Relaxed structures from a DFT study of S substituting for Al at the Σ5 (310)[001] symmetric tilt grain boundary in θ-CuAl2

They can include metastable forms and reference structures, such as a clean host or a free molecule. Learned potentials proposed many of the starting structures, and made any amorphous part.

A periodic cell (Al111Cu56S), relaxed in r2SCAN with the first 28 atoms held:
168
Lattice="9.5995 0 0 -2.3999 9.4891 0 0 0 26.7024" pbc="T T T"
Cu 1.197 1.057 0
Cu 3.603 1.057 0
Cu 5.996 1.057 0
Cu 8.403 1.057 0
Al 0 3.394 0
Al 4.8 3.394 0
Al 2.4 5.23 0
Al 7.2 5.23 0
Al 0 6.384 0
Al 4.8 6.384 0
Al 2.4 8.301 0
Al 7.2 8.301 0
Al 0 8.804 1.514
Al 4.8 8.804 1.514
Al 2.4 2.554 1.641
Al 7.2 2.554 1.641
Cu -1.173 4.744 1.987
Cu 1.174 4.744 1.987
Cu 3.627 4.744 1.987
Cu 5.973 4.744 1.987
Cu -1.173 4.744 24.716
Cu 1.174 4.744 24.716
Cu 3.627 4.744 24.716
Cu 5.973 4.744 24.716
Al 2.4 2.554 25.062
Al 7.2 2.554 25.062
Al 0 8.804 25.188
Al 4.8 8.804 25.188
Al 0.002 0.73 2.246
Al 4.8 0.73 2.243
Al 2.397 6.951 2.274
Al 7.199 6.951 2.273
Al -0.006 3.115 3.522
Al 4.799 3.116 3.523
Al -0.003 6.305 3.617
Al 4.8 6.304 3.619
Cu -1.198 8.563 3.792
Cu 1.192 8.568 3.792
Cu 3.601 8.565 3.789
Cu 5.993 8.565 3.791
Al 2.397 1.312 4.076
Al 7.2 1.31 4.082
Al 2.397 4.497 4.218
Al 7.199 4.503 4.218
Al 2.383 6.942 5.372
Al 7.188 6.934 5.389
Al -0.006 0.596 5.464
Al 4.796 0.597 5.468
Cu 1.194 2.832 5.732
Cu 3.593 2.832 5.734
Cu 5.997 2.838 5.74
Cu 8.391 2.837 5.742
Al -0.018 5.077 6.008
Al 4.794 5.076 6.01
Al 4.79 8.284 6.048
Al -0.015 8.292 6.058
Al 2.388 1.211 7.306
Al 7.187 1.194 7.282
Al 2.386 4.405 7.347
Al 7.185 4.398 7.391
Cu -1.221 6.649 7.634
Cu 1.177 6.653 7.6
Cu 3.581 6.661 7.597
Cu 5.981 6.654 7.633
Al 2.373 8.887 7.89
Al 7.19 8.886 7.878
Al -0.008 2.549 7.97
Al 4.784 2.558 7.97
Al -0.043 4.992 9.146
Al 4.794 4.998 9.143
Al -0.023 8.161 9.279
Al 4.776 8.173 9.266
Cu 5.992 0.917 9.521
Cu 8.371 0.905 9.526
Cu 1.183 0.913 9.57
Cu 3.572 0.927 9.568
Al 2.379 3.194 9.737
Al 7.179 3.193 9.78
Al 2.376 6.399 9.801
Al 7.177 6.308 9.883
Al -0.059 2.53 11.001
Al 4.819 2.531 11.002
Al 7.166 8.736 11.1
Al 2.382 8.767 11.104
Cu 1.187 4.799 11.293
Cu 3.564 4.803 11.293
Cu 5.982 4.692 11.508
Cu 8.369 4.689 11.507
Al -0.041 6.916 11.718
Al 4.8 6.914 11.698
Al 2.375 0.57 11.789
Al 7.176 0.64 11.799
Al 7.181 6.111 13.35
Al -0.169 1.123 13.353
Al 4.919 1.111 13.354
S 2.385 2.353 13.357
Al 7.173 3.146 13.353
Al 0.377 3.857 13.355
Al 4.377 3.864 13.353
Al 2.36 6.023 13.352
Cu 3.572 8.349 13.352
Cu -1.234 8.428 13.354
Cu 1.185 8.4 13.354
Cu 5.964 8.386 13.352
Al 2.371 0.568 14.919
Al 7.174 0.641 14.905
Al -0.047 6.917 14.994
Al 4.797 6.913 15.005
Cu 5.978 4.691 15.196
Cu 8.364 4.692 15.197
Cu 1.182 4.802 15.414
Cu 3.559 4.803 15.412
Al 7.161 8.738 15.607
Al 2.378 8.774 15.602
Al -0.066 2.534 15.705
Al 4.812 2.531 15.706
Al 7.173 6.306 16.826
Al 7.172 3.194 16.928
Al 2.369 6.398 16.905
Al 2.369 3.194 16.968
Cu 1.176 0.914 17.133
Cu 3.565 0.927 17.14
Cu 5.985 0.917 17.184
Cu 8.364 0.908 17.179
Al -0.027 8.164 17.431
Al 4.775 8.175 17.438
Al -0.047 4.996 17.559
Al 4.792 4.998 17.562
Al -0.014 2.551 18.735
Al 4.778 2.558 18.733
Al 2.363 8.888 18.817
Al 7.183 8.886 18.828
Cu -1.223 6.651 19.073
Cu 1.174 6.653 19.107
Cu 3.578 6.663 19.107
Cu 5.976 6.654 19.071
Al 7.182 4.399 19.313
Al 2.381 1.208 19.399
Al 7.182 1.193 19.424
Al 2.385 4.406 19.358
Al -0.015 8.293 20.646
Al -0.023 5.077 20.7
Al 4.788 5.077 20.694
Al 4.792 8.284 20.657
Cu 1.191 2.833 20.971
Cu 3.589 2.83 20.969
Cu 5.994 2.84 20.963
Cu 8.387 2.836 20.96
Al -0.006 0.595 21.238
Al 4.794 0.598 21.237
Al 2.382 6.944 21.333
Al 7.184 6.934 21.316
Al 2.397 4.497 22.486
Al 7.199 4.504 22.485
Al 2.392 1.311 22.629
Al 7.195 1.309 22.619
Cu -1.198 8.562 22.911
Cu 1.191 8.567 22.914
Cu 3.601 8.565 22.913
Cu 5.993 8.565 22.915
Al -0.001 6.304 23.087
Al 4.802 6.305 23.084
Al -0.007 3.12 23.18
Al 4.798 3.118 23.18
Al 2.399 6.949 24.429
Al 7.198 6.949 24.431
Al 0.001 0.73 24.456
Al 4.801 0.73 24.459

A periodic cell (Al111Cu56S), relaxed in r2SCAN with the first 28 atoms held:
168
Lattice="9.5995 0 0 -2.3999 9.4891 0 0 0 26.7024" pbc="T T T"
Cu 1.197 1.057 0
Cu 3.603 1.057 0
Cu 5.996 1.057 0
Cu 8.403 1.057 0
Al 0 3.394 0
Al 4.8 3.394 0
Al 2.4 5.23 0
Al 7.2 5.23 0
Al 0 6.384 0
Al 4.8 6.384 0
Al 2.4 8.301 0
Al 7.2 8.301 0
Al 0 8.804 1.514
Al 4.8 8.804 1.514
Al 2.4 2.554 1.641
Al 7.2 2.554 1.641
Cu -1.173 4.744 1.987
Cu 1.174 4.744 1.987
Cu 3.627 4.744 1.987
Cu 5.973 4.744 1.987
Cu -1.173 4.744 24.716
Cu 1.174 4.744 24.716
Cu 3.627 4.744 24.716
Cu 5.973 4.744 24.716
Al 2.4 2.554 25.062
Al 7.2 2.554 25.062
Al 0 8.804 25.188
Al 4.8 8.804 25.188
Al 0.002 0.729 2.243
Al 4.801 0.731 2.245
Al 2.398 6.949 2.275
Al 7.195 6.949 2.272
Al -0.008 3.117 3.519
Al 4.795 3.116 3.524
Al 0 6.304 3.618
Al 4.798 6.305 3.612
Cu -1.2 8.562 3.788
Cu 1.192 8.569 3.79
Cu 3.599 8.564 3.792
Cu 5.989 8.568 3.785
Al 2.399 1.305 4.08
Al 7.191 1.31 4.08
Al 2.397 4.491 4.216
Al 7.195 4.495 4.22
Al 2.377 6.929 5.366
Al 7.184 6.94 5.368
Al -0.008 0.594 5.46
Al 4.79 0.587 5.482
Cu 1.188 2.825 5.725
Cu 3.589 2.822 5.744
Cu 5.99 2.827 5.742
Cu 8.386 2.827 5.743
Al -0.018 5.071 5.997
Al 4.785 5.069 5.988
Al -0.017 8.286 6.05
Al 4.786 8.298 6.045
Al 2.386 1.194 7.303
Al 7.171 1.205 7.315
Al 2.371 4.41 7.326
Al 7.178 4.399 7.362
Cu -1.224 6.646 7.612
Cu 1.168 6.649 7.606
Cu 3.569 6.643 7.587
Cu 5.976 6.653 7.585
Al 2.354 8.892 7.914
Al 7.198 8.896 7.872
Al 4.778 2.542 7.983
Al -0.014 2.551 7.968
Al 4.764 4.992 9.111
Al 4.769 8.253 9.108
Al -0.037 4.981 9.152
Al -0.022 8.178 9.261
Cu 1.194 0.917 9.553
Cu 3.575 0.934 9.611
Cu 5.965 0.942 9.615
Cu 8.375 0.937 9.561
Al 2.358 3.192 9.7
Al 7.151 3.19 9.762
Al 2.359 6.347 9.81
Al 7.183 6.348 9.806
Al -0.011 2.509 11.036
Al 2.342 8.697 11.115
Al 7.254 8.738 11.08
Al 4.742 2.543 11.155
Cu 5.975 4.784 11.329
Cu 1.183 4.709 11.379
Cu 3.54 4.71 11.351
Cu 8.346 4.723 11.424
Al 4.826 7.031 11.422
Al 7.171 0.369 11.733
Al -0.003 6.928 11.678
Al 2.43 0.708 11.882
Al 7.296 6.278 13.348
Al -0.013 1.124 13.354
S 5.873 1.775 13.354
Al 2.631 3.208 13.356
Al 7.042 3.683 13.355
Al 0.031 3.901 13.353
Al 4.728 5.209 13.353
Al 2.16 6.042 13.351
Cu 3.593 8.124 13.352
Cu 1.216 8.404 13.354
Cu 5.984 8.402 13.353
Cu -1.18 8.462 13.351
Al 2.428 0.7 14.825
Al 7.169 0.369 14.974
Al -0.008 6.929 15.026
Cu 1.179 4.712 15.328
Cu 8.342 4.727 15.28
Al 4.813 7.029 15.285
Cu 3.536 4.713 15.353
Cu 5.972 4.786 15.378
Al 4.739 2.547 15.551
Al 2.337 8.695 15.593
Al 7.254 8.742 15.625
Al -0.017 2.511 15.671
Al 7.145 3.19 16.945
Al 2.358 6.346 16.898
Al 7.181 6.352 16.898
Al 2.352 3.193 17.006
Cu 1.19 0.92 17.15
Cu 3.571 0.937 17.095
Cu 5.959 0.942 17.089
Cu 8.37 0.938 17.145
Al -0.023 8.181 17.443
Al -0.042 4.984 17.555
Al 4.76 4.993 17.596
Al 4.767 8.257 17.6
Al 4.777 2.542 18.721
Al -0.019 2.554 18.735
Al 2.35 8.892 18.791
Al 7.193 8.898 18.834
Cu -1.226 6.649 19.092
Cu 3.567 6.645 19.119
Cu 1.166 6.651 19.099
Cu 5.974 6.653 19.12
Al 7.179 4.402 19.344
Al 2.38 1.196 19.4
Al 7.167 1.202 19.393
Al 2.369 4.412 19.376
Al -0.022 5.074 20.708
Al 4.779 5.07 20.718
Al -0.015 8.288 20.653
Al 4.785 8.297 20.659
Cu 1.187 2.829 20.978
Cu 3.586 2.821 20.958
Cu 5.988 2.83 20.961
Cu 8.383 2.827 20.961
Al -0.008 0.598 21.244
Al 4.794 0.588 21.219
Al 2.375 6.927 21.338
Al 7.184 6.94 21.336
Al 2.398 4.489 22.488
Al 7.194 4.495 22.484
Al 2.393 1.306 22.623
Al 7.187 1.31 22.623
Cu -1.2 8.562 22.914
Cu 1.192 8.57 22.915
Cu 3.599 8.563 22.91
Cu 5.989 8.569 22.919
Al -0.001 6.306 23.084
Al 4.799 6.305 23.09
Al -0.006 3.118 23.185
Al 4.797 3.12 23.178
Al 2.396 6.947 24.428
Al 7.193 6.949 24.431
Al 0.001 0.73 24.459
Al 4.802 0.728 24.457

A periodic cell (Al111Cu56S), relaxed in r2SCAN with the first 28 atoms held:
168
Lattice="9.5995 0 0 -2.3999 9.4891 0 0 0 26.7024" pbc="T T T"
Cu 1.197 1.057 0
Cu 3.603 1.057 0
Cu 5.996 1.057 0
Cu 8.403 1.057 0
Al 0 3.394 0
Al 4.8 3.394 0
Al 2.4 5.23 0
Al 7.2 5.23 0
Al 0 6.384 0
Al 4.8 6.384 0
Al 2.4 8.301 0
Al 7.2 8.301 0
Al 0 8.804 1.514
Al 4.8 8.804 1.514
Al 2.4 2.554 1.641
Al 7.2 2.554 1.641
Cu -1.173 4.744 1.987
Cu 1.174 4.744 1.987
Cu 3.627 4.744 1.987
Cu 5.973 4.744 1.987
Cu -1.173 4.744 24.716
Cu 1.174 4.744 24.716
Cu 3.627 4.744 24.716
Cu 5.973 4.744 24.716
Al 2.4 2.554 25.062
Al 7.2 2.554 25.062
Al 0 8.804 25.188
Al 4.8 8.804 25.188
Al 0.002 0.732 2.245
Al 4.8 0.728 2.244
Al 2.401 6.946 2.272
Al 7.2 6.946 2.275
Al -0.001 3.115 3.512
Al 4.798 3.118 3.515
Al -0.006 6.304 3.613
Al 4.8 6.3 3.623
Cu -1.196 8.565 3.786
Cu 1.197 8.56 3.786
Cu 3.608 8.56 3.786
Cu 5.995 8.562 3.785
Al 2.403 1.311 4.071
Al 7.205 1.313 4.068
Al 2.403 4.502 4.214
Al 7.206 4.509 4.208
Al 0.002 0.609 5.441
Al 4.806 0.616 5.427
Al 2.395 6.941 5.386
Al 7.191 6.938 5.383
Cu 1.202 2.838 5.725
Cu 3.599 2.834 5.744
Cu 8.4 2.841 5.732
Cu 6.004 2.854 5.714
Al 0.002 5.088 5.999
Al 4.792 5.088 6.017
Al -0.004 8.289 6.037
Al 4.793 8.285 6.047
Al 2.381 1.198 7.289
Al 7.193 1.219 7.277
Al 2.393 4.409 7.348
Al 7.199 4.426 7.33
Cu -1.216 6.651 7.614
Cu 1.191 6.666 7.622
Cu 3.589 6.667 7.643
Cu 5.986 6.667 7.634
Al 2.434 8.933 7.811
Al 7.108 8.925 7.854
Al -0.006 2.555 7.965
Al 4.806 2.559 7.953
Al -0.11 8.291 9.048
Al -0.005 4.977 9.124
Al 4.806 4.98 9.152
Al 4.792 8.188 9.313
Cu 5.994 0.954 9.502
Cu 3.583 0.947 9.554
Cu 8.367 0.942 9.572
Cu 1.174 0.95 9.561
Al 7.176 3.19 9.714
Al 2.368 3.196 9.751
Al 2.436 6.31 9.818
Al 7.163 6.396 9.862
S 1.391 8.142 10.866
Al -0.038 2.531 11.106
Al 4.781 2.531 11.056
Al 7.192 8.802 11.137
Cu 8.333 4.702 11.341
Cu 1.185 4.745 11.382
Cu 5.994 4.721 11.399
Cu 3.54 4.754 11.395
Al 4.798 6.922 11.735
Al 7.076 0.521 11.785
Al 2.291 0.899 11.922
Al -0.284 6.852 11.852
Al 4.785 1.143 13.318
Cu 1.157 8.431 13.326
Al -0.144 1.183 13.381
Al 7.179 3.054 13.398
Al 4.753 4.137 13.366
Al -0.073 4.324 13.371
Al 2.381 6.069 13.41
Al 7.078 6.057 13.427
Cu 3.554 8.377 13.432
Cu 5.946 8.402 13.394
Cu -1.265 8.483 13.384
Al 2.29 3.152 13.499
Al 7.144 0.649 14.904
Al 2.335 0.704 14.867
Al -0.063 6.917 14.957
Al 4.753 6.908 15.056
Cu 1.167 4.733 15.373
Cu 3.521 4.715 15.354
Cu 5.958 4.707 15.363
Cu 8.309 4.731 15.368
Al -0.054 2.533 15.644
Al 4.747 2.493 15.616
Al 7.152 8.745 15.623
Al 2.351 8.753 15.608
Al 2.359 6.356 16.88
Al 7.136 6.35 16.884
Al 2.353 3.162 16.989
Al 7.142 3.163 16.984
Cu 3.547 0.901 17.139
Cu 1.156 0.909 17.162
Cu 5.958 0.913 17.167
Cu 8.35 0.913 17.166
Al -0.044 8.159 17.412
Al 4.76 8.181 17.474
Al -0.055 4.97 17.589
Al 4.744 4.976 17.588
Al -0.029 2.535 18.745
Al 4.768 2.538 18.742
Al 2.348 8.878 18.823
Al 7.16 8.881 18.837
Cu -1.238 6.65 19.093
Cu 1.156 6.644 19.085
Cu 3.56 6.646 19.102
Cu 5.961 6.638 19.102
Al 2.365 1.187 19.415
Al 7.167 1.189 19.422
Al 2.372 4.399 19.363
Al 7.174 4.399 19.364
Al -0.031 5.067 20.704
Al 4.771 5.065 20.712
Al -0.023 8.28 20.654
Al 4.777 8.277 20.658
Cu 1.181 2.824 20.979
Cu 3.579 2.818 20.972
Cu 5.982 2.824 20.981
Cu 8.379 2.819 20.974
Al -0.016 0.587 21.248
Al 4.786 0.587 21.238
Al 2.372 6.927 21.33
Al 7.176 6.929 21.332
Al 2.392 4.49 22.488
Al 7.191 4.49 22.491
Al 2.385 1.299 22.628
Al 7.186 1.299 22.631
Cu -1.204 8.556 22.914
Cu 1.187 8.56 22.916
Cu 3.595 8.556 22.915
Cu 5.986 8.558 22.922
Al -0.004 6.3 23.083
Al 4.796 6.3 23.087
Al -0.008 3.113 23.19
Al 4.789 3.113 23.189
Al 2.392 6.945 24.432
Al 7.195 6.945 24.433
Al -0.001 0.723 24.458
Al 4.796 0.723 24.457

A periodic cell (Al111Cu56S), relaxed in r2SCAN with the first 28 atoms held:
168
Lattice="9.5995 0 0 -2.3999 9.4891 0 0 0 26.7024" pbc="T T T"
Cu 1.197 1.057 0
Cu 3.603 1.057 0
Cu 5.996 1.057 0
Cu 8.403 1.057 0
Al 0 3.394 0
Al 4.8 3.394 0
Al 2.4 5.23 0
Al 7.2 5.23 0
Al 0 6.384 0
Al 4.8 6.384 0
Al 2.4 8.301 0
Al 7.2 8.301 0
Al 0 8.804 1.514
Al 4.8 8.804 1.514
Al 2.4 2.554 1.641
Al 7.2 2.554 1.641
Cu -1.173 4.744 1.987
Cu 1.174 4.744 1.987
Cu 3.627 4.744 1.987
Cu 5.973 4.744 1.987
Cu -1.173 4.744 24.716
Cu 1.174 4.744 24.716
Cu 3.627 4.744 24.716
Cu 5.973 4.744 24.716
Al 2.4 2.554 25.062
Al 7.2 2.554 25.062
Al 0 8.804 25.188
Al 4.8 8.804 25.188
Al -0.001 0.73 2.239
Al 4.798 0.733 2.242
Al 2.399 6.948 2.268
Al 7.191 6.945 2.27
Al -0.016 3.111 3.509
Al 4.793 3.115 3.526
Al -0.007 6.31 3.6
Al 4.794 6.302 3.614
Cu -1.209 8.561 3.772
Cu 1.186 8.565 3.774
Cu 3.596 8.562 3.786
Cu 5.985 8.564 3.782
Al 2.388 1.305 4.069
Al 7.185 1.31 4.076
Al 2.391 4.491 4.209
Al 7.188 4.487 4.213
Al -0.014 0.596 5.447
Al 4.783 0.599 5.446
Al 2.377 6.937 5.356
Al 7.171 6.925 5.358
Cu 1.174 2.832 5.708
Cu 3.579 2.823 5.736
Cu 8.37 2.822 5.733
Cu 5.978 2.833 5.753
Al -0.049 5.074 5.968
Al 4.778 5.066 6.001
Al -0.035 8.279 6.02
Al 4.778 8.287 6.041
Al 2.35 1.191 7.258
Al 7.156 1.191 7.297
Al 2.355 4.433 7.275
Al 7.179 4.394 7.38
Cu 3.565 6.646 7.584
Cu -1.24 6.656 7.586
Cu 1.156 6.652 7.568
Cu 5.962 6.657 7.596
Al -0.048 2.558 7.948
Al 2.374 8.876 7.852
Al 7.157 8.896 7.864
Al 4.761 2.542 7.997
Al -0.064 4.996 9.1
Al 4.788 5.019 9.12
Al -0.064 8.168 9.234
Al 4.748 8.193 9.221
Cu 1.16 0.945 9.52
Cu 3.553 0.879 9.464
Cu 8.338 0.947 9.539
Cu 5.947 0.921 9.555
Al 2.326 3.21 9.641
Al 7.059 3.187 9.8
Al 2.335 6.421 9.769
Al 7.178 6.406 9.805
Al -0.043 2.577 11.004
Al 2.399 8.769 11.073
Al 7.125 8.779 11.084
Cu 1.16 4.829 11.282
Cu 3.543 4.861 11.263
Cu 8.33 4.769 11.384
Cu 6 4.864 11.368
Al 2.355 0.49 11.682
Al -0.049 6.966 11.691
Al 4.789 7.026 11.702
Al 7.198 0.756 11.818
S 3.514 2.614 12.089
Al 0.007 1.234 13.348
Al 4.925 1.214 13.349
Al 7.093 3.242 13.303
Al 0.062 4.093 13.307
Al 2.324 6.119 13.311
Cu -1.224 8.474 13.344
Cu 1.204 8.471 13.335
Al 4.729 4.588 13.355
Al 7.191 6.181 13.361
Cu 3.585 8.454 13.366
Cu 5.981 8.52 13.357
Al 2.394 2.982 14.114
Al 7.209 0.712 14.91
Al 2.411 0.513 14.99
Al -0.025 6.966 14.987
Al 4.807 7.008 15.04
Cu 8.351 4.74 15.26
Cu 1.183 4.801 15.351
Cu 3.56 4.8 15.408
Cu 6.011 4.779 15.363
Al 4.793 2.553 15.642
Al 2.415 8.772 15.627
Al 7.177 8.77 15.62
Al -0.026 2.559 15.697
Al 2.378 6.407 16.901
Al 7.204 6.386 16.877
Al 2.382 3.193 17.031
Al 7.181 3.212 16.97
Cu 1.191 0.925 17.187
Cu 3.592 0.922 17.208
Cu 8.382 0.938 17.18
Cu 5.993 0.95 17.162
Al -0.005 8.173 17.44
Al 4.788 8.207 17.472
Al -0.03 5.003 17.568
Al 4.789 5.012 17.595
Al -0.006 2.571 18.75
Al 4.793 2.567 18.752
Al 2.387 8.892 18.843
Al 7.192 8.889 18.837
Cu -1.207 6.654 19.097
Cu 1.188 6.654 19.111
Cu 3.591 6.668 19.111
Cu 5.99 6.666 19.098
Al 2.393 1.196 19.442
Al 7.189 1.209 19.424
Al 2.395 4.428 19.392
Al 7.193 4.414 19.359
Al -0.012 5.078 20.713
Al 4.798 5.083 20.711
Al -0.002 8.284 20.664
Al 4.797 8.298 20.661
Cu 1.198 2.836 20.981
Cu 3.597 2.836 20.985
Cu 6 2.841 20.98
Cu 8.396 2.835 20.976
Al 0.002 0.598 21.249
Al 4.801 0.604 21.253
Al 2.395 6.94 21.338
Al 7.192 6.936 21.333
Al 2.4 4.501 22.494
Al 7.204 4.501 22.494
Al 2.398 1.306 22.632
Al 7.201 1.308 22.627
Cu -1.194 8.562 22.917
Cu 1.198 8.564 22.926
Cu 3.606 8.565 22.916
Cu 5.997 8.565 22.921
Al 0.004 6.303 23.091
Al 4.803 6.307 23.091
Al 0.001 3.119 23.191
Al 4.801 3.115 23.194
Al 2.405 6.948 24.434
Al 7.2 6.947 24.433
Al 0.004 0.73 24.46
Al 4.803 0.727 24.463

A periodic cell (Al111Cu56S), relaxed in r2SCAN with the first 28 atoms held:
168
Lattice="9.5995 0 0 -2.3999 9.4891 0 0 0 26.7024" pbc="T T T"
Cu 1.197 1.057 0
Cu 3.603 1.057 0
Cu 5.996 1.057 0
Cu 8.403 1.057 0
Al 0 3.394 0
Al 4.8 3.394 0
Al 2.4 5.23 0
Al 7.2 5.23 0
Al 0 6.384 0
Al 4.8 6.384 0
Al 2.4 8.301 0
Al 7.2 8.301 0
Al 0 8.804 1.514
Al 4.8 8.804 1.514
Al 2.4 2.554 1.641
Al 7.2 2.554 1.641
Cu -1.173 4.744 1.987
Cu 1.174 4.744 1.987
Cu 3.627 4.744 1.987
Cu 5.973 4.744 1.987
Cu -1.173 4.744 24.716
Cu 1.174 4.744 24.716
Cu 3.627 4.744 24.716
Cu 5.973 4.744 24.716
Al 2.4 2.554 25.062
Al 7.2 2.554 25.062
Al 0 8.804 25.188
Al 4.8 8.804 25.188
Al -0.001 0.729 2.242
Al 4.799 0.738 2.246
Al 2.389 6.948 2.278
Al 7.205 6.949 2.27
Al -0.005 3.11 3.512
Al 4.791 3.125 3.524
Al -0.005 6.304 3.628
Al 4.801 6.308 3.602
Cu -1.198 8.568 3.787
Cu 1.19 8.566 3.803
Cu 3.603 8.567 3.77
Cu 5.994 8.562 3.783
Al 2.397 1.321 4.074
Al 7.197 1.31 4.065
Al 2.397 4.502 4.216
Al 7.194 4.502 4.213
Al -0.004 0.599 5.446
Al 4.796 0.627 5.424
Al 2.389 6.945 5.372
Al 7.183 6.936 5.375
Cu 1.193 2.836 5.732
Cu 3.591 2.85 5.746
Cu 5.994 2.843 5.733
Cu 8.385 2.825 5.728
Al -0.03 5.065 6.014
Al 4.78 5.089 5.986
Al 4.787 8.281 6.024
Al -0.023 8.299 6.063
Al 2.405 1.225 7.294
Al 7.164 1.189 7.289
Al 2.393 4.428 7.342
Al 7.146 4.398 7.345
Cu -1.245 6.64 7.605
Cu 1.181 6.644 7.621
Cu 5.954 6.632 7.613
Cu 3.575 6.679 7.575
Al 2.427 8.941 7.797
Al -0.025 2.454 7.933
Al 7.082 8.89 7.851
Al 4.795 2.588 7.991
Al -0.155 4.847 9.046
Al -0.144 8.314 9.051
Al 4.649 5.068 9.21
Al 4.774 8.131 9.298
Cu 1.177 0.942 9.582
Cu 3.579 0.921 9.557
Cu 5.983 0.891 9.554
Cu 8.371 0.898 9.578
Al 7.146 3.153 9.739
Al 2.402 3.188 9.754
Al 7.158 6.324 9.83
S 1.386 6.905 10.149
Al 4.778 2.493 11.1
Al -0.019 2.555 11.075
Al 7.163 8.719 11.102
Al 2.446 8.804 11.134
Cu 1.19 4.804 11.281
Cu 5.973 4.69 11.388
Cu 8.316 4.699 11.36
Cu 3.529 4.664 11.466
Al 4.796 6.881 11.728
Al 2.396 0.723 11.854
Al 7.2 0.696 11.862
Al -0.245 6.884 11.856
Al 0.015 4.341 13.33
Cu 1.172 8.421 13.341
Cu 3.569 8.396 13.34
Al -0.003 1.192 13.353
Al 4.802 1.167 13.391
Al 7.251 3.097 13.387
Al 4.794 4.149 13.4
Al 2.397 6.062 13.388
Al 7.104 6.063 13.404
Cu 5.976 8.407 13.358
Cu -1.236 8.464 13.375
Al 2.36 3.081 13.478
Al 2.376 0.668 14.889
Al 7.194 0.654 14.876
Al -0.027 6.92 14.994
Al 4.762 6.92 15.008
Cu 8.346 4.715 15.335
Cu 1.199 4.728 15.362
Cu 3.549 4.736 15.367
Cu 5.996 4.733 15.375
Al -0.02 2.522 15.621
Al 2.37 8.741 15.599
Al 7.163 8.746 15.612
Al 4.765 2.53 15.666
Al 2.373 6.363 16.884
Al 7.181 6.354 16.883
Al 2.366 3.162 16.982
Al 7.176 3.168 16.985
Cu 5.98 0.91 17.146
Cu 1.179 0.9 17.156
Cu 3.57 0.903 17.158
Cu 8.372 0.913 17.156
Al -0.022 8.16 17.442
Al 4.774 8.171 17.444
Al -0.026 4.976 17.576
Al 4.775 4.979 17.592
Al -0.013 2.536 18.737
Al 4.786 2.538 18.742
Al 2.374 8.877 18.826
Al 7.177 8.875 18.827
Cu -1.219 6.64 19.095
Cu 1.179 6.64 19.098
Cu 5.979 6.644 19.098
Cu 3.581 6.65 19.097
Al 2.383 1.182 19.417
Al 7.184 1.186 19.413
Al 2.388 4.399 19.359
Al 7.186 4.398 19.362
Al -0.013 5.064 20.709
Al 4.785 5.066 20.707
Al -0.01 8.276 20.656
Al 4.792 8.28 20.657
Cu 1.195 2.821 20.975
Cu 3.593 2.819 20.972
Cu 5.996 2.823 20.977
Cu 8.393 2.818 20.974
Al 0 0.583 21.241
Al 4.798 0.586 21.242
Al 2.388 6.927 21.331
Al 7.188 6.929 21.33
Al 2.4 4.49 22.489
Al 7.199 4.49 22.49
Al 2.398 1.299 22.629
Al 7.197 1.298 22.63
Cu -1.196 8.556 22.915
Cu 1.195 8.558 22.919
Cu 3.603 8.556 22.917
Cu 5.994 8.557 22.918
Al -0.001 6.299 23.085
Al 4.801 6.298 23.085
Al -0.003 3.114 23.188
Al 4.797 3.114 23.188
Al 2.397 6.944 24.432
Al 7.2 6.945 24.432
Al 0.002 0.722 24.457
Al 4.8 0.725 24.457
